Computed properties of In3PO7 (R3m)

This crystal was modelled from Al3PO7 (R3m; itself a constructed crystal) by replacing Al by In.

Structure relaxed by r2SCAN in our DFT code. Also run on that structure: the hybrid HSE06 (our DFT code). Relaxed separately: PBEsol (our DFT code) and the machine-learned potential PET-OMat-S.

Computing times, on virtual CPUs of a shared AMD EPYC server
Method | k-points | One run
r2SCAN (our DFT code) | 6×6×6 | 52 s on 1 CPU
r2SCAN (VASP) | 6×6×6 | not given
PBEsol (our DFT code) | 6×6×6 | 36 s on 1 CPU
r2SCAN+rVV10 (our DFT code) | 6×6×6 | 24 s on 1 CPU
TASK (VASP) | 6×6×6 | not given
HSE06 (our DFT code) | 3×3×3 | 40 s on 1 CPU
DD-RSH-CAM (our DFT code) | 3×3×3 | 68 s on 1 CPU
HSE06+BSE (VASP) | 6×6×6 | not given
PET-OMat-S | n/a | under 1 s on 1 CPU
One run is the wall time to compute the 11-atom cell from scratch, at fixed geometry with those k-points, plus any analysis of its bands, orbitals and charges, which differs between methods. One run of DD-RSH-CAM (our DFT code) leaves out the run for its permittivity. The time of a method with +BSE in its name includes its semilocal bands and screening, but not the run whose gap it borrows.

The formation energy's elemental references include orthorhombic P.

Trigonal, R3m (No. 160, hexagonal axes), with a = 8.445 Å, c = 7.427 Å
O 3a (0, 0, 0.809), 9b (0.2488, 0.1244, 0.098), 9b (0.2010, 0.1005, 0.537)
In 9b (0.3967, 0.1983, 0.326)
P 3a (0, 0, 0.596)

In has 5 O at 2.01 to 2.40 Å; P has 4 O at 1.54 to 1.58 Å.

Band gap (eV): r2SCAN gives 2.72, HSE06 gives 3.84, PBEsol gives 2.04
Formation energy (eV/atom): r2SCAN gives −2.000, PBEsol gives −1.817
Volume per atom (Å³): r2SCAN gives 13.90, PBEsol gives 13.90, PET-OMat-S gives 14.47
Mean static permittivity: PBEsol gives 11.9
Bulk modulus (GPa): PBEsol gives 113, PET-OMat-S gives 107
Harmonic-mean electron mass (m_e): r2SCAN gives 0.310, PBEsol gives 0.281
Mean electronic permittivity: PBEsol gives 3.70
Shear modulus (GPa): PBEsol gives 24, PET-OMat-S gives 25
Debye temperature from elasticity (K): PBEsol gives 298, PET-OMat-S gives 309

In r2SCAN the gap is direct; the valence edge is mainly O p; the conduction edge is mainly In s and O s. The hybrid DD-RSH-CAM in our DFT code disagrees on the band gap, giving 5.69 eV. Excitons were added by the Bethe-Salpeter equation (HSE06+BSE, in VASP), on r2SCAN bands moved rigidly to the gap of HSE06. The equation's k-mesh and limited bands can put its refractive index 5% off, or 10% near the absorption edge. HSE06's gap is often 1 to 3 eV too narrow in a wide-gap crystal, and about 1 eV in a thin film, which puts the excitons too low by as much, and an index up to 15% too high. In HSE06+BSE, the mean refractive index at 589 nm is 1.89.

At 0 K, r2SCAN finds no imaginary vibration at the zone centre.